Relaxed surfaces of AgZn2AlO4 (I-42m)

Miller indices refer to the conventional cell with roughly a = 4.9 Å, c = 8.6 Å. A slab's termination, or an adsorbate's site, needn't be the most stable one. Unless it was free, the lattice is the bulk crystal's, which may come from another functional.

A (101) slab (6 Ag, 6 Al, 24 O and 12 Zn atoms), relaxed in r2SCAN:
48
Lattice="4.8165 0 0 0 9.644 0 0 0 26.9183" pbc="T T F"
Ag 0.269 0.695 7.541
O 3.944 2.748 7.865
O 1.113 8.321 8.043
Zn 0.172 6.751 8.511
Zn 2.545 1.892 8.732
O 0.944 5.023 8.802
Al 0.003 3.575 9.141
O 3.405 0.202 9.197
Al 2.325 8.478 9.307
O 3.248 6.96 9.402
O 0.993 2.209 9.773
Zn 2.355 5.341 10.139
Zn 0.019 0.555 10.501
O 3.819 4.072 10.541
O 1.436 8.86 10.815
Ag 4.729 7.18 11.227
Ag 2.469 2.501 11.582
O 1.41 5.536 11.919
O 3.837 0.773 12.207
Zn 4.802 4.188 12.297
Zn 2.415 9.064 12.501
O 3.403 7.434 13.075
O 0.939 2.703 13.273
Al 2.396 5.998 13.315
Al 4.804 1.251 13.603
O 3.347 4.546 13.645
O 0.995 9.459 13.844
Zn 0.006 7.829 14.417
Zn 2.394 3.062 14.622
O 1.429 6.477 14.711
O 3.818 1.713 14.999
Ag 0.06 4.749 15.336
Ag 2.321 0.069 15.691
O 3.845 8.033 16.103
O 1.41 3.177 16.377
Zn 2.427 6.695 16.417
Zn 4.764 1.908 16.779
O 3.402 5.04 17.145
O 0.84 0.29 17.516
Al 4.733 8.416 17.612
O 0.997 7.048 17.722
Al 2.411 3.674 17.777
O 3.352 2.227 18.116
Zn 0.137 5.358 18.187
Zn 2.58 0.499 18.407
O 3.522 8.572 18.875
O 1.536 4.502 19.054
Ag 2.677 6.554 19.377

A (101) slab (3 Ag, 3 Al, 12 O and 6 Zn atoms), relaxed in r2SCAN with the first 8 atoms held:
24
Lattice="4.8165 0 0 -2.4082 4.822 0 0 0 26.2281" pbc="T T F"
Ag 2.408 2.416 11.373
O 3.841 0.744 12.063
Zn 0 4.226 12.416
O 0.975 2.657 13.166
Al 0 1.214 13.459
O -1.433 4.592 13.753
Zn 2.408 3.023 14.502
O 3.841 1.683 14.855
Ag 0.436 0.397 7.431
O -1.102 3.197 7.875
Zn 2.589 1.857 8.567
O 3.468 0.162 8.925
Al -0.003 3.595 9.195
O 0.911 2.089 9.477
Zn 0.012 0.515 10.405
O -0.923 4.051 10.64
Ag 2.337 0.109 15.649
O 1.402 3.228 16.139
Zn -0.04 1.989 16.712
O 0.83 0.332 17.371
Al 2.279 3.674 17.664
O 3.295 2.273 17.901
Zn 2.504 0.619 18.383
O 1.046 3.956 18.829

A (112) slab (4 Ag, 4 Al, 16 O and 8 Zn atoms), relaxed in r2SCAN with the first 12 atoms held:
32
Lattice="5.3899 0 0 0 6.8115 0 0 0 24.783" pbc="T T F"
Ag 1.086 0 11.606
Zn 3.781 1.703 11.606
Al 1.086 3.406 11.606
Zn 3.781 5.109 11.606
O 4.749 3.406 11.977
O 1.941 2.027 12.304
O 1.941 4.785 12.304
O 4.34 0 12.479
Al 4.324 0 14.246
Zn 1.629 1.703 14.246
Ag 4.324 3.406 14.246
Zn 1.629 5.109 14.246
O 5.12 0 7.824
Zn 0.71 1.466 8.949
Zn 0.71 5.346 8.949
Al 3.782 0 8.96
Ag 3.373 3.406 9.146
O 2.034 0 9.17
O 1.156 3.406 9.737
O 4.292 1.475 9.799
O 4.292 5.337 9.799
O 2.597 0 14.622
O 5.194 1.368 14.951
O 5.194 5.444 14.951
O 2.128 3.406 15.088
Zn 4.737 1.995 16.709
Zn 4.737 4.817 16.709
Al 2.111 3.406 16.881
Ag 2.768 0 17.402
O 3.003 2.014 17.413
O 0.436 3.406 17.355
O 3.003 4.798 17.413

A (213) slab (7 Ag, 7 Al, 28 O and 14 Zn atoms), relaxed in r2SCAN with the first 22 atoms held:
56
Lattice="5.3899 0 0 2.152 10.5528 0 0 0 27.3536" pbc="T T F"
Ag 3.238 9.232 11.466
O 4.093 7.095 11.634
Zn 3.781 0.328 11.892
Al 1.086 1.977 12.318
O 6.492 9.014 12.312
O 1.941 0.467 12.648
O 4.749 1.884 12.677
Zn 3.781 3.626 12.744
Ag 1.086 5.274 13.17
O 1.941 3.138 13.338
Zn 3.781 6.923 13.596
O 4.34 5.056 14.015
Al 6.476 8.572 14.022
O 1.941 7.062 14.352
O 4.749 8.479 14.381
Zn 3.781 10.221 14.448
Ag 4.324 1.317 14.874
O 7.331 9.733 15.042
Zn 1.629 2.965 15.3
O 2.188 1.098 15.719
Al 4.324 4.614 15.726
O 5.179 3.104 16.056
O 7.257 10.125 7.798
Ag 5.633 6.423 8.477
Zn 2.889 8.516 8.493
O 3.462 6.674 8.809
Al 5.948 9.858 8.937
O 4.212 9.907 9.075
Zn 0.709 0.722 9.247
O 6.475 8.258 9.465
Ag 3.416 2.552 9.855
O 4.308 0.572 10.076
Al 3.286 6.04 10.446
O 1.163 2.386 10.535
Zn 5.952 4.208 10.565
O 4.055 4.459 10.829
O 1.558 5.797 10.809
Zn 5.93 7.55 11.167
O 2.596 4.496 16.038
Zn 1.667 6.192 16.211
Ag 4.239 8.041 16.607
O 5.163 5.81 16.706
Zn 7.078 9.563 17.116
O 2.097 7.679 17.349
Al 2.144 0.715 17.465
Zn 4.718 2.022 17.615
O 0.454 0.56 17.807
O 5.226 9.8 17.765
O 2.98 1.996 18.287
Zn 4.753 6.094 18.591
Ag 2.79 3.951 18.814
Al 2.141 7.408 19.153
O 3.027 5.9 19.305
Zn 4.71 8.807 19.399
O 5.839 7.273 19.569
O 2.945 8.772 19.808

A (102) slab (7 Ag, 7 Al, 28 O and 14 Zn atoms), relaxed in r2SCAN:
56
Lattice="4.8165 0 0 0 12.7515 0 0 0 24.2575" pbc="T T F"
O 0.396 4.711 6.95
Ag 0.728 0.001 7.187
O 1.587 1.911 7.324
Zn 0.093 2.966 7.607
O 0.973 7.607 7.579
O 1.253 10.746 7.602
Al 0.064 6.167 7.701
Zn 0.131 9.313 7.827
Ag 2.221 4.436 8.535
O 3.303 9.34 8.787
Zn 2.467 1.259 8.933
Al 2.401 10.882 8.923
O 3.711 6.232 8.967
Zn 2.347 7.656 9.033
O 3.45 12.294 9.025
O 3.769 2.767 9.169
O 0.994 1.248 10.373
Zn 0.004 12.286 10.437
O 1.487 10.913 10.456
Al 0.02 2.702 10.582
Ag 0.015 9.232 10.637
O 1.019 4.172 10.659
Zn 4.771 5.834 10.662
O 1.321 7.277 10.677
O 3.317 5.837 11.987
Ag 2.461 0.918 12.129
O 3.9 2.748 12.079
Zn 2.403 4.043 12.083
Al 2.331 7.294 12.129
Zn 2.403 10.544 12.174
O 3.9 11.84 12.178
O 3.317 8.75 12.271
Ag 0.015 5.355 13.621
O 1.321 7.31 13.581
Zn 4.771 8.753 13.596
O 1.019 10.415 13.599
Al 0.02 11.885 13.676
Zn 0.004 2.302 13.82
O 1.487 3.675 13.801
O 0.994 0.588 13.884
O 3.769 11.821 15.088
O 3.45 2.294 15.233
Zn 2.347 6.931 15.225
Zn 2.467 0.577 15.324
Al 2.401 3.705 15.334
O 3.711 8.355 15.291
O 3.303 5.247 15.47
Ag 2.221 10.152 15.722
Zn 0.131 5.274 16.431
Al 0.064 8.421 16.557
O 1.253 3.841 16.656
O 0.973 6.98 16.678
Zn 0.093 11.622 16.651
O 1.587 12.677 16.934
Ag 0.728 1.835 17.07
O 0.396 9.876 17.308
